Relaxed structures from a DFT study of interstitial H near the interface of orthorhombic HfO2(100) on amorphous SiO2

They can include metastable forms and reference structures, such as a clean host or a free molecule. Learned potentials proposed many of the starting structures, and made any amorphous part.

A periodic cell (HHf50O174Si37, charge -1), relaxed in r2SCAN:
262
Lattice="11.2608 0 0 0.0512 11.2991 0 0 0 25.829" pbc="T T T"
O 9.672 7.956 0.022
O 11.184 10.188 0.028
O 2.896 6.004 0.144
O 7.072 0.865 0.211
O 4.936 7.64 0.223
O 7.265 8.794 0.231
O 9.428 1.93 0.254
O 0.377 6.765 0.34
O 4.971 4.276 0.393
O 2.447 10.868 0.416
Hf 2.373 1.807 0.944
Hf 9.097 4.085 0.95
Hf 5.848 2.681 1.045
Hf 1.155 4.983 1.013
Hf 3.567 9.272 1.082
Hf 11.257 8.566 1.211
Hf 4.618 5.887 1.348
Hf 6.878 10.568 1.335
Hf 10.448 0.589 1.433
Hf 8.213 7.367 1.407
O 4.203 1.592 1.746
O 8.848 10.638 1.784
O 10.893 3.713 1.868
O 6.553 6.279 1.921
O 1.869 8.404 1.89
O 7.654 3.317 2.383
O 5.263 10.029 2.401
O 0.943 1.083 2.454
O 2.018 3.352 2.459
O 3.05 5.553 2.579
O 8.852 5.586 2.582
O 9.872 7.91 2.576
O 6.464 0.969 2.7
O 4.151 7.831 2.672
O 11.05 10.166 2.696
O 7.457 8.741 2.945
O 5.217 4.164 3.022
O 0.673 6.145 2.97
O 3.01 10.682 3.045
O 9.761 1.617 3.101
Hf 4.6 0.526 3.563
Hf 0.251 2.839 3.612
Hf 6.999 5.077 3.596
Hf 2.391 7.298 3.613
Hf 9.264 9.681 3.713
Hf 7.889 1.829 3.958
Hf 3.412 4.065 3.972
Hf 10.23 6.282 4.024
Hf 5.625 8.563 3.961
Hf 1.273 10.842 3.99
O 3.484 1.969 4.455
O 10.29 4.219 4.529
O 5.819 6.52 4.511
O 1.245 8.752 4.519
O 8.072 11.069 4.526
O 0.501 1.285 5.023
O 7.249 3.558 5.037
O 5.041 10.33 5.012
O 2.745 5.805 5.092
O 9.514 8.078 5.056
O 1.651 3.542 5.224
O 8.417 5.803 5.216
O 6.137 1.307 5.287
O 3.916 8.062 5.254
O 10.666 10.343 5.263
O 9.109 2.024 5.745
O 4.633 4.247 5.735
O 0.165 6.513 5.739
O 6.919 8.803 5.683
O 2.447 11.049 5.746
Hf 6.822 10.87 6.244
Hf 2.293 1.805 6.258
Hf 9.056 4.069 6.268
Hf 4.555 6.322 6.251
Hf 0.068 8.601 6.259
Hf 10.307 0.642 6.589
Hf 5.825 2.876 6.633
Hf 1.351 5.114 6.638
Hf 8.073 7.398 6.576
Hf 3.641 9.647 6.6
O 6.385 6.207 7.122
O 1.905 8.525 7.137
O 4.106 1.731 7.183
O 10.885 3.959 7.168
O 8.629 10.789 7.164
O 0.82 1.14 7.582
O 9.853 7.932 7.633
O 5.396 10.207 7.639
O 7.597 3.429 7.702
O 3.135 5.644 7.677
O 8.74 5.664 7.827
O 4.26 7.946 7.849
O 10.989 10.174 7.805
O 6.497 1.156 7.941
O 1.981 3.376 7.916
O 7.492 8.522 8.341
O 9.727 1.738 8.425
O 5.231 3.937 8.427
O 0.758 6.234 8.351
O 3.067 10.773 8.382
Hf 4.721 0.642 8.93
Hf 0.177 2.876 8.922
Hf 6.915 5.2 8.888
Hf 2.492 7.403 8.855
Hf 9.181 9.705 8.853
Hf 1.212 10.789 9.122
Hf 10.16 6.403 9.161
Hf 7.889 1.923 9.32
Hf 3.408 4.03 9.323
Hf 5.673 8.674 9.272
O 1.201 8.731 9.649
O 5.665 6.574 9.683
O 10.264 4.329 9.816
O 8.218 11.212 9.943
O 3.507 1.951 9.968
O 0.62 1.22 10.091
O 2.713 5.817 10.241
O 9.552 8.143 10.22
O 5.127 10.433 10.237
O 10.656 10.346 10.335
O 7.262 3.703 10.393
O 8.367 5.956 10.381
O 3.858 8.171 10.524
O 6.143 1.454 10.593
O 1.582 3.533 10.601
O 4.618 4.286 11.046
O 11.25 6.545 11.009
O 6.954 8.913 10.964
O 9.095 2.198 11.145
O 2.241 10.813 11.106
Hf 4.44 6.382 11.422
Hf 0.121 8.641 11.415
Hf 2.162 1.554 11.482
Hf 9.002 4.262 11.47
Hf 6.705 10.927 11.636
Hf 9.943 0.412 11.653
Hf 1.224 5.258 11.824
Hf 8.201 7.535 11.822
Hf 5.888 3.042 12.078
O 6.357 6.323 12.147
O 1.809 8.213 12.289
Hf 3.338 9.476 12.269
O 10.809 3.981 12.491
O 0.279 1.475 12.597
O 8.436 11.03 12.566
O 3.001 5.79 12.809
O 3.466 1.002 12.926
O 9.865 8.157 12.866
O 10.964 10.292 12.913
O 8.761 5.783 12.967
O 6.084 1.258 13.098
O 5.167 10.346 13.052
O 1.898 3.271 13.227
O 7.454 3.777 13.206
O 4.602 7.711 13.153
Si 0.284 2.87 13.386
O 7.275 8.229 13.543
O 4.54 3.408 13.574
Si 6.082 7.19 13.559
Si 4.782 0.506 13.745
O 0.79 5.834 13.757
Si 10.312 9.257 13.995
Si 7.802 5.125 14.124
O 2.722 9.85 14.153
Si 2.271 6.105 14.296
Si 3.156 3.494 14.357
O 6.464 5.971 14.607
O 0.319 8.701 14.814
O 11.019 2.698 14.855
O 9.18 9.591 15.105
O 2.877 4.866 15.155
O 2.549 7.419 15.17
Si 1.895 8.906 15.15
O 4.752 0.671 15.375
O 2.829 2.327 15.443
O 8.691 4.956 15.461
O 0.381 0.286 15.946
Si 11.032 1.758 16.167
Si 4.077 1.819 16.335
O 9.489 7.333 16.419
O 9.471 1.565 16.546
O 5.007 3.159 16.498
Si 9.189 8.924 16.598
Si 9.387 5.748 16.703
O 1.822 9.51 16.676
O 10.782 4.994 17.046
Si 0.582 10.449 17.12
O 7.452 3.082 17.245
O 0.548 2.605 17.304
O 7.765 9.127 17.4
O 10.432 9.65 17.369
Si 5.998 3.594 17.699
O 3.665 1.384 17.848
Si 8.637 2.157 17.793
Si 11.034 3.78 18.107
O 6.06 5.168 18.102
O 8.601 5.553 18.087
O 0.909 11.276 18.476
O 7.987 0.927 18.598
O 9.669 3.067 18.661
Si 7.044 8.892 18.866
O 5.537 2.768 19.007
Si 7.302 5.793 18.982
O 5.427 9.033 19.14
Si 4.243 1.852 19.314
O 0.646 4.274 19.344
O 7.291 7.363 19.281
O 1.233 6.854 19.66
Si 8.387 0.089 19.918
O 7.747 9.933 19.885
Si 0.306 10.908 19.932
O 0.505 9.324 20.037
O 10.017 11.243 19.981
O 4.735 0.551 20.109
O 3.273 2.657 20.35
O 7.427 5.025 20.388
Si 1.139 5.396 20.365
O 3.046 8.682 20.355
Si 1.51 8.193 20.537
Si 4.651 8.761 20.565
O 2.615 5.083 20.907
O 0.953 0.423 21.115
O 7.946 0.939 21.186
O 5.055 4.335 21.215
O 5.179 7.418 21.302
Si 3.542 3.881 21.422
Si 4.675 0.179 21.693
Si 6.562 4.599 21.689
O 0.164 5.486 21.657
O 5.001 9.898 21.667
O 1.049 7.909 22.066
O 3.238 0.488 22.298
O 7.205 3.253 22.273
Si 7.238 1.655 22.42
Si 1.664 0.671 22.532
O 5.759 1.018 22.538
O 6.504 5.778 22.798
Si 0.446 6.591 22.82
Si 5.456 7.016 22.855
O 3.325 3.632 23.012
O 1.304 2.153 23.091
O 4.077 6.67 23.598
O 1.254 10.867 23.637
O 8.171 1.359 23.709
O 10.355 6.745 23.679
O 6.147 8.225 23.706
O 1.619 6.187 23.831
Si 2.431 2.82 24.106
Si 2.831 6.935 24.632
O 3.12 1.604 24.882
O 2.663 8.468 25.119
Si 8.049 1.849 25.224
H 5.426 2.191 25.186
Si 5.869 8.669 25.221
Si 1.175 11.031 25.229
Si 10.173 6.407 25.274
O 7.548 3.354 25.544
O 1.896 3.568 25.503
O 10.674 4.78 25.523
O 5.219 10.092 25.638
O 0.591 1.188 25.753
O 8.613 5.87 25.817

A periodic cell (HHf50O174Si37, charge +2, net moment 1 μB), relaxed in r2SCAN:
262
Lattice="11.2608 0 0 0.0512 11.2991 0 0 0 25.829" pbc="T T T"
O 9.635 7.995 0.008
O 11.23 10.232 0.047
O 6.699 1.066 0.144
O 2.578 10.931 0.093
O 2.872 6.013 0.192
O 9.269 1.899 0.291
O 0.335 6.786 0.309
O 4.956 7.638 0.259
O 7.23 8.859 0.263
O 4.82 4.095 0.418
Hf 9.069 4.118 0.944
Hf 1.068 4.991 0.94
Hf 2.362 1.96 0.992
Hf 3.587 9.167 1.111
Hf 11.24 8.574 1.192
Hf 4.623 5.823 1.294
Hf 6.808 10.682 1.26
Hf 5.878 2.77 1.352
Hf 8.187 7.382 1.397
Hf 10.413 0.632 1.451
O 8.758 10.713 1.748
O 4.188 1.584 1.758
O 10.871 3.665 1.824
O 6.559 6.165 1.865
O 1.849 8.429 1.882
O 0.972 1.099 2.424
O 7.677 3.304 2.423
O 2.013 3.431 2.44
O 5.322 10.023 2.399
O 8.866 5.582 2.565
O 9.886 7.902 2.556
O 6.435 1.01 2.722
O 3.234 5.564 2.683
O 4.147 7.859 2.659
O 10.995 10.201 2.669
O 0.719 6.11 2.926
O 2.998 10.66 2.942
O 5.294 3.99 3.02
O 7.482 8.623 2.996
O 9.773 1.613 3.125
Hf 4.567 0.488 3.576
Hf 0.254 2.849 3.62
Hf 7.04 5.09 3.635
Hf 2.406 7.279 3.625
Hf 9.24 9.66 3.712
Hf 7.905 1.806 4.019
Hf 3.434 4.057 4.029
Hf 10.262 6.284 4.01
Hf 5.646 8.548 3.975
Hf 1.267 10.827 3.967
O 3.483 1.95 4.445
O 10.302 4.22 4.512
O 5.805 6.488 4.476
O 1.245 8.746 4.493
O 8.055 11.047 4.521
O 0.512 1.278 5.003
O 9.524 8.076 5.047
O 5.037 10.316 5.019
O 7.266 3.556 5.052
O 2.732 5.8 5.117
O 1.672 3.528 5.212
O 8.438 5.804 5.194
O 3.921 8.044 5.246
O 10.673 10.337 5.245
O 6.156 1.294 5.31
O 4.653 4.24 5.724
O 0.175 6.507 5.714
O 6.907 8.785 5.695
O 2.467 11.032 5.694
O 9.124 2.017 5.75
Hf 2.301 1.784 6.26
Hf 9.065 4.07 6.28
Hf 4.558 6.319 6.269
Hf 0.068 8.597 6.253
Hf 6.818 10.856 6.269
Hf 10.32 0.627 6.592
Hf 1.354 5.103 6.644
Hf 8.086 7.39 6.581
Hf 3.641 9.633 6.609
Hf 5.838 2.862 6.654
O 6.402 6.192 7.102
O 1.904 8.524 7.133
O 4.111 1.721 7.193
O 10.892 3.945 7.159
O 8.635 10.78 7.153
O 0.834 1.119 7.575
O 9.862 7.922 7.627
O 7.615 3.417 7.701
O 3.144 5.628 7.671
O 5.406 10.192 7.681
O 8.757 5.655 7.818
O 4.262 7.932 7.842
O 10.991 10.161 7.802
O 6.494 1.145 7.944
O 1.983 3.365 7.908
O 0.763 6.236 8.331
O 7.498 8.506 8.337
O 9.74 1.724 8.419
O 5.245 3.937 8.415
O 3.069 10.772 8.354
Hf 2.488 7.382 8.847
Hf 9.178 9.697 8.848
Hf 4.722 0.627 8.948
Hf 0.183 2.873 8.925
Hf 6.928 5.193 8.888
Hf 1.218 10.797 9.113
Hf 10.176 6.399 9.171
Hf 7.9 1.907 9.317
Hf 3.421 4.015 9.319
Hf 5.683 8.659 9.279
O 5.679 6.582 9.667
O 1.232 8.731 9.683
O 10.312 4.345 9.835
O 8.196 11.187 9.925
O 3.521 1.943 9.968
O 0.61 1.221 10.098
O 2.724 5.798 10.22
O 9.574 8.14 10.219
O 10.654 10.348 10.33
O 5.023 10.407 10.339
O 7.276 3.688 10.377
O 8.389 5.943 10.369
O 3.843 8.152 10.508
O 6.152 1.426 10.582
O 1.604 3.507 10.591
O 6.953 8.92 10.947
O 4.639 4.279 11.031
O 0.076 6.594 11.006
O 2.247 10.835 11.036
O 9.104 2.182 11.129
Hf 4.452 6.358 11.419
Hf 0.094 8.684 11.407
Hf 2.168 1.556 11.484
Hf 9.002 4.248 11.479
Hf 6.757 10.927 11.646
Hf 9.984 0.426 11.664
Hf 1.216 5.214 11.809
Hf 8.195 7.517 11.816
Hf 5.903 3.028 12.069
O 6.371 6.303 12.128
Hf 3.535 9.593 12.074
O 1.907 8.355 12.332
O 10.814 3.949 12.485
O 0.295 1.453 12.616
O 8.475 11.028 12.566
O 2.986 5.79 12.769
O 9.856 8.154 12.835
O 3.497 0.87 12.882
O 10.983 10.259 12.907
O 8.771 5.771 12.952
O 6.117 1.245 13.088
O 4.623 7.708 13.105
O 5.234 10.316 13.107
O 1.904 3.234 13.224
O 7.466 3.769 13.182
Si 0.283 2.852 13.41
O 4.523 3.337 13.533
Si 6.09 7.176 13.547
O 7.286 8.214 13.52
O 0.798 5.811 13.735
Si 4.829 0.497 13.757
O 2.581 9.751 13.924
Si 10.291 9.236 13.989
Si 7.814 5.113 14.12
Si 2.282 6.068 14.275
Si 3.163 3.453 14.356
O 6.468 5.953 14.587
O 0.29 8.609 14.774
O 10.998 2.694 14.868
O 2.906 4.841 15.124
O 2.575 7.392 15.124
Si 1.858 8.836 15.072
O 9.185 9.595 15.103
O 4.756 0.657 15.376
O 2.834 2.291 15.434
O 8.708 4.939 15.442
O 0.377 0.292 15.921
Si 11.017 1.754 16.189
Si 4.081 1.808 16.349
O 9.498 7.325 16.376
O 5.007 3.15 16.494
O 1.877 9.544 16.534
O 9.468 1.542 16.59
Si 9.219 8.912 16.597
Si 9.403 5.743 16.683
O 10.798 4.992 17.024
Si 0.628 10.439 17.067
O 7.454 3.086 17.243
O 0.55 2.597 17.316
O 10.504 9.606 17.333
O 7.812 9.132 17.412
Si 6 3.591 17.701
Si 8.636 2.174 17.822
O 3.654 1.377 17.853
Si 11.046 3.793 18.105
O 6.064 5.163 18.111
O 8.607 5.562 18.057
O 1.01 11.208 18.434
O 7.961 0.98 18.664
O 9.677 3.098 18.667
Si 7.092 8.897 18.88
O 5.533 2.754 19.003
Si 7.319 5.796 18.966
O 5.477 9.055 19.165
Si 4.236 1.847 19.315
O 0.673 4.312 19.323
O 7.308 7.362 19.285
O 1.258 6.902 19.68
O 10.027 0.015 19.888
Si 8.438 0.094 19.925
O 7.825 9.927 19.89
Si 0.36 10.943 19.89
O 4.694 0.535 20.114
O 0.527 9.377 20.152
O 3.286 2.659 20.374
O 7.475 5.033 20.375
Si 1.158 5.428 20.351
O 3.078 8.732 20.368
Si 1.551 8.228 20.572
Si 4.686 8.774 20.575
O 2.626 5.102 20.919
O 1.015 0.548 21.022
O 5.087 4.367 21.163
O 8.032 0.868 21.263
O 5.164 7.414 21.325
Si 3.58 3.913 21.397
O 0.177 5.503 21.646
Si 4.686 0.169 21.692
Si 6.594 4.607 21.653
O 5.061 9.899 21.689
O 1.136 7.9 22.112
O 7.225 3.248 22.235
O 3.257 0.423 22.37
Si 7.25 1.655 22.395
Si 1.685 0.72 22.456
O 5.753 1.055 22.521
O 6.514 5.758 22.799
Si 0.467 6.591 22.813
Si 5.461 6.99 22.859
O 3.425 3.669 23.008
O 1.414 2.173 23.121
O 1.141 10.943 23.548
O 4.1 6.632 23.652
O 10.363 6.773 23.657
O 6.155 8.197 23.726
O 8.088 1.398 23.766
O 1.606 6.149 23.867
Si 2.545 2.862 24.098
Si 2.824 6.911 24.635
O 3.32 1.732 24.957
O 2.679 8.441 25.142
Si 1.072 11.122 25.122
Si 7.896 1.915 25.25
Si 10.132 6.446 25.235
Si 5.86 8.672 25.216
H 3.223 0.041 25.328
O 1.901 3.591 25.47
O 10.632 4.795 25.507
O 7.401 3.413 25.627
O 5.16 10.09 25.608
O 0.608 1.256 25.756
O 8.591 5.895 25.791

A periodic cell (HHf50O174Si37, charge +2, net moment 1 μB), relaxed in r2SCAN:
262
Lattice="11.2608 0 0 0.0512 11.2991 0 0 0 25.829" pbc="T T T"
O 9.646 7.983 0.008
O 6.688 1.097 0.132
O 11.16 10.242 0.05
O 2.869 6.01 0.158
O 4.92 7.673 0.231
O 9.269 1.907 0.302
O 0.352 6.78 0.333
O 7.225 8.857 0.277
O 2.484 10.957 0.328
O 4.866 4.154 0.416
Hf 9.092 4.118 0.959
Hf 1.105 4.992 0.991
Hf 2.342 1.831 1.06
Hf 3.538 9.284 1.078
Hf 11.242 8.586 1.195
Hf 6.797 10.704 1.248
Hf 4.616 5.882 1.286
Hf 10.403 0.619 1.441
Hf 5.886 2.811 1.359
Hf 8.194 7.384 1.397
O 4.212 1.594 1.748
O 8.745 10.715 1.75
O 10.89 3.669 1.843
O 6.556 6.184 1.867
O 1.849 8.438 1.895
O 7.678 3.322 2.427
O 5.314 10.049 2.39
O 0.944 1.087 2.451
O 2.023 3.367 2.467
O 3.191 5.552 2.639
O 8.865 5.586 2.574
O 4.147 7.873 2.649
O 9.889 7.905 2.558
O 6.452 1.024 2.719
O 10.986 10.199 2.682
O 0.714 6.094 2.929
O 5.29 3.998 3.035
O 7.481 8.619 3.006
O 3.008 10.693 3.004
O 9.765 1.615 3.127
Hf 4.596 0.507 3.6
Hf 0.241 2.845 3.64
Hf 7.037 5.1 3.639
Hf 2.419 7.295 3.614
Hf 9.231 9.661 3.716
Hf 7.91 1.813 4.022
Hf 3.427 4.059 4.022
Hf 10.258 6.288 4.015
Hf 5.635 8.555 3.962
Hf 1.261 10.819 3.989
O 3.489 1.958 4.46
O 10.293 4.224 4.521
O 5.793 6.494 4.475
O 1.241 8.74 4.502
O 8.054 11.053 4.531
O 0.508 1.275 5.019
O 5.038 10.32 5.024
O 7.264 3.561 5.056
O 2.736 5.801 5.103
O 9.521 8.078 5.052
O 1.666 3.53 5.221
O 8.431 5.81 5.199
O 3.914 8.051 5.246
O 6.146 1.296 5.309
O 10.667 10.335 5.259
O 4.646 4.243 5.729
O 0.17 6.507 5.721
O 6.902 8.789 5.7
O 2.453 11.034 5.723
O 9.123 2.021 5.761
Hf 2.299 1.788 6.27
Hf 9.061 4.076 6.287
Hf 4.554 6.322 6.267
Hf 0.064 8.597 6.262
Hf 6.816 10.856 6.274
Hf 10.317 0.628 6.602
Hf 1.352 5.107 6.644
Hf 8.079 7.397 6.585
Hf 3.639 9.636 6.615
Hf 5.832 2.868 6.657
O 6.397 6.195 7.105
O 1.901 8.527 7.141
O 4.108 1.724 7.203
O 10.889 3.95 7.166
O 8.631 10.783 7.163
O 0.83 1.125 7.588
O 9.856 7.926 7.634
O 7.609 3.422 7.707
O 3.138 5.635 7.669
O 5.403 10.197 7.688
O 8.753 5.66 7.824
O 4.259 7.937 7.848
O 10.989 10.163 7.814
O 6.492 1.149 7.948
O 1.981 3.37 7.915
O 0.759 6.24 8.337
O 7.494 8.51 8.346
O 9.736 1.729 8.428
O 5.241 3.943 8.421
O 3.069 10.773 8.368
Hf 0.18 2.877 8.931
Hf 6.924 5.198 8.892
Hf 2.484 7.386 8.851
Hf 9.175 9.701 8.856
Hf 4.721 0.63 8.955
Hf 1.217 10.801 9.121
Hf 10.173 6.403 9.176
Hf 7.895 1.913 9.323
Hf 3.418 4.019 9.323
Hf 5.678 8.664 9.285
O 5.675 6.586 9.674
O 1.232 8.735 9.693
O 10.306 4.35 9.841
O 8.194 11.193 9.934
O 3.518 1.947 9.975
O 0.607 1.225 10.107
O 2.724 5.802 10.225
O 9.572 8.144 10.228
O 5.022 10.411 10.348
O 10.65 10.352 10.339
O 7.271 3.694 10.383
O 8.385 5.949 10.376
O 3.839 8.157 10.519
O 6.15 1.431 10.59
O 1.6 3.512 10.597
O 4.635 4.282 11.04
O 0.074 6.599 11.012
O 6.952 8.924 10.955
O 2.244 10.839 11.047
O 9.1 2.188 11.138
Hf 4.45 6.362 11.425
Hf 0.091 8.689 11.413
Hf 2.166 1.56 11.49
Hf 8.999 4.254 11.484
Hf 9.98 0.432 11.67
Hf 6.755 10.931 11.653
Hf 1.215 5.221 11.814
Hf 8.193 7.522 11.823
Hf 5.9 3.033 12.075
O 6.368 6.309 12.136
Hf 3.53 9.595 12.086
O 1.902 8.361 12.347
O 10.813 3.958 12.488
O 0.293 1.46 12.622
O 8.473 11.033 12.575
O 2.983 5.8 12.777
O 9.855 8.159 12.845
O 3.493 0.879 12.892
O 10.982 10.266 12.915
O 8.769 5.776 12.961
O 6.114 1.251 13.097
O 4.62 7.715 13.114
O 5.23 10.321 13.115
O 1.905 3.242 13.228
O 7.462 3.775 13.192
Si 0.283 2.861 13.41
O 4.525 3.345 13.545
O 7.284 8.22 13.529
Si 6.087 7.183 13.554
O 0.794 5.819 13.742
Si 4.826 0.502 13.763
O 2.58 9.757 13.942
Si 10.288 9.243 13.996
Si 7.809 5.12 14.127
Si 2.277 6.077 14.283
Si 3.161 3.461 14.362
O 6.463 5.96 14.595
O 0.283 8.622 14.792
O 11.001 2.707 14.869
O 2.903 4.849 15.131
O 2.565 7.398 15.14
Si 1.852 8.845 15.091
O 9.18 9.603 15.11
O 4.751 0.659 15.384
O 2.831 2.3 15.442
O 8.699 4.95 15.454
O 0.385 0.301 15.929
Si 11.024 1.764 16.184
Si 4.075 1.808 16.354
O 9.492 7.336 16.398
O 5.004 3.146 16.512
O 9.474 1.551 16.58
Si 9.213 8.926 16.604
O 1.866 9.55 16.558
Si 9.396 5.752 16.693
O 10.794 5.003 17.029
Si 0.619 10.455 17.084
O 0.555 2.607 17.311
O 7.452 3.07 17.261
O 10.489 9.632 17.348
O 7.803 9.146 17.416
Si 6 3.579 17.717
Si 8.647 2.167 17.823
O 3.647 1.372 17.86
Si 11.046 3.798 18.1
O 6.062 5.15 18.13
O 8.604 5.559 18.07
O 0.982 11.24 18.454
O 8.005 0.952 18.66
O 9.682 3.095 18.668
Si 7.097 8.906 18.886
O 5.532 2.737 19.018
Si 7.316 5.797 18.975
O 5.484 9.085 19.177
Si 4.219 1.852 19.32
O 0.674 4.308 19.322
O 7.294 7.366 19.277
O 1.235 6.908 19.654
Si 8.454 0.09 19.945
O 7.857 9.915 19.899
Si 0.369 10.941 19.92
O 10.046 0.045 19.999
O 4.657 0.549 20.148
O 0.518 9.364 20.113
Si 1.151 5.44 20.332
O 3.263 2.679 20.362
O 7.472 5.049 20.394
O 3.075 8.725 20.364
Si 1.541 8.224 20.554
Si 4.683 8.78 20.575
O 2.64 5.146 20.869
O 1.087 0.467 21.076
O 5.084 4.361 21.166
O 7.978 0.875 21.254
O 5.18 7.426 21.318
Si 3.565 3.945 21.362
O 0.189 5.497 21.641
Si 4.692 0.174 21.716
Si 6.585 4.619 21.667
O 5.041 9.903 21.701
O 1.115 7.905 22.091
O 7.209 3.258 22.252
Si 7.249 1.666 22.413
O 3.301 0.461 22.475
Si 1.7 0.659 22.531
O 5.751 1.055 22.568
O 6.489 5.763 22.814
Si 0.462 6.593 22.806
Si 5.459 7.016 22.863
O 3.359 3.724 22.977
O 1.41 2.13 23.168
O 4.079 6.692 23.632
O 1.213 10.894 23.639
O 10.366 6.755 23.665
O 6.169 8.213 23.725
O 8.104 1.413 23.77
O 1.61 6.161 23.851
Si 2.504 2.925 24.074
H 3.912 1.083 24.448
Si 2.808 6.947 24.632
O 3.459 1.814 24.89
O 2.627 8.475 25.142
Si 5.861 8.69 25.216
Si 1.133 11.072 25.229
Si 7.903 1.935 25.256
Si 10.161 6.433 25.251
O 1.966 3.511 25.517
O 10.676 4.784 25.524
O 7.42 3.435 25.627
O 5.187 10.126 25.581
O 0.609 1.251 25.754
O 8.622 5.881 25.804
